Relaxed crystal structures

ZrCl (P-3m1), relaxed in r2SCAN+rVV10:
{"group": "P-3m1", "cell": {"a": 3.334, "c": 9.194}, "sites": [["Zr", "2d", "1/3", "2/3", 0.1363], ["Cl", "2d", "1/3", "2/3", 0.6683]]}

ZrI (P4/nmm), relaxed in r2SCAN+rVV10:
{"group": "P4/nmm", "origin": 1, "cell": {"a": 4.151, "c": 7.201}, "sites": [["Zr", "2a", 0, 0, 0], ["I", "2c", 0, 0.5, 0.3014]]}

ZrCl (P4/nmm), relaxed in r2SCAN+rVV10:
{"group": "P4/nmm", "origin": 1, "cell": {"a": 4.005, "c": 5.935}, "sites": [["Zr", "2a", 0, 0, 0], ["Cl", "2c", 0, 0.5, 0.3091]]}

PbZrCl2 (P-6m2), relaxed in r2SCAN+rVV10:
{"group": "P-6m2", "cell": {"a": 3.346, "c": 10.811}, "sites": [["Zr", "1a", 0, 0, 0], ["Cl", "2h", "1/3", "2/3", 0.1606], ["Pb", "1b", 0, 0, 0.5]]}

PbZrCl2 (P-3m1), relaxed in r2SCAN+rVV10:
{"group": "P-3m1", "cell": {"a": 3.409, "c": 19.948}, "sites": [["Pb", "2d", "1/3", "2/3", 0.0662], ["Cl", "2d", "1/3", "2/3", 0.2525], ["Zr", "2d", "2/3", "1/3", 0.338], ["Cl", "2d", "1/3", "2/3", 0.4235]]}

PbZrCl2 (P-3m1), relaxed in r2SCAN+rVV10:
{"group": "P-3m1", "cell": {"a": 3.371, "c": 19.947}, "sites": [["Pb", "2c", 0, 0, 0.0784], ["Cl", "2d", "1/3", "2/3", 0.2508], ["Zr", "2d", "2/3", "1/3", 0.3372], ["Cl", "2d", "1/3", "2/3", 0.4234]]}

PbZrCl2 (P-6m2), relaxed in optB86b-vdW:
{"group": "P-6m2", "cell": {"a": 3.345, "c": 10.759}, "sites": [["Zr", "1a", 0, 0, 0], ["Cl", "2h", "1/3", "2/3", 0.1616], ["Pb", "1b", 0, 0, 0.5]]}

TlBiZr2Cl4 (P-6m2), relaxed in r2SCAN+rVV10:
{"group": "P-6m2", "cell": {"a": 3.359, "c": 20.571}, "sites": [["Tl", "1a", 0, 0, 0], ["Cl", "2h", "1/3", "2/3", 0.1529], ["Zr", "2g", 0, 0, 0.2376], ["Cl", "2h", "1/3", "2/3", 0.3213], ["Bi", "1b", 0, 0, 0.5]]}

ZrSnCl2 (P-3m1), relaxed in r2SCAN+rVV10:
{"group": "P-3m1", "cell": {"a": 3.338, "c": 19.916}, "sites": [["Sn", "2c", 0, 0, 0.0744], ["Cl", "2d", "1/3", "2/3", 0.2489], ["Zr", "2d", "2/3", "1/3", 0.336], ["Cl", "2d", "1/3", "2/3", 0.4231]]}

PbZrBr2 (P-3m1), relaxed in r2SCAN+rVV10:
{"group": "P-3m1", "cell": {"a": 3.478, "c": 20.76}, "sites": [["Pb", "2c", 0, 0, 0.0757], ["Br", "2d", "1/3", "2/3", 0.2432], ["Zr", "2d", "2/3", "1/3", 0.3325], ["Br", "2d", "1/3", "2/3", 0.4218]]}
